Relaxed crystal structures

BaThTeO6 (P-6c2), relaxed in r2SCAN:
{"group": "P-6c2", "cell": {"a": 5.776, "c": 11.141}, "sites": [["Ba", "2b", 0, 0, 0.25], ["Th", "2c", "1/3", "2/3", 0], ["Te", "2e", "2/3", "1/3", 0], ["O", "12l", 0.398, 0.0486, 0.0984]]}

BaPoTeO6 (P-6c2), relaxed in r2SCAN:
{"group": "P-6c2", "cell": {"a": 5.642, "c": 11.266}, "sites": [["Ba", "2b", 0, 0, 0.25], ["Po", "2c", "1/3", "2/3", 0], ["Te", "2e", "2/3", "1/3", 0], ["O", "12l", 0.3978, 0.0406, 0.0989]]}

BaPbTeO6 (P-6c2), relaxed in r2SCAN:
{"group": "P-6c2", "cell": {"a": 5.492, "c": 11.465}, "sites": [["Ba", "2b", 0, 0, 0.25], ["Pb", "2c", "1/3", "2/3", 0], ["Te", "2e", "2/3", "1/3", 0], ["O", "12l", 0.3949, 0.0318, 0.0985]]}

BaPbTeO6 (P6322), relaxed in r2SCAN:
{"group": "P6_322", "cell": {"a": 5.495, "c": 11.444}, "sites": [["Ba", "2a", 0, 0, 0], ["Pb", "2c", "1/3", "2/3", 0.25], ["Te", "2d", "1/3", "2/3", 0.75], ["O", "12i", 0.3954, 0.032, 0.3487]]}

BaZrTeO6 (P-6c2), relaxed in r2SCAN:
{"group": "P-6c2", "cell": {"a": 5.444, "c": 11.36}, "sites": [["Ba", "2b", 0, 0, 0.25], ["Zr", "2c", "1/3", "2/3", 0], ["Te", "2e", "2/3", "1/3", 0], ["O", "12l", 0.3968, 0.0233, 0.0971]]}
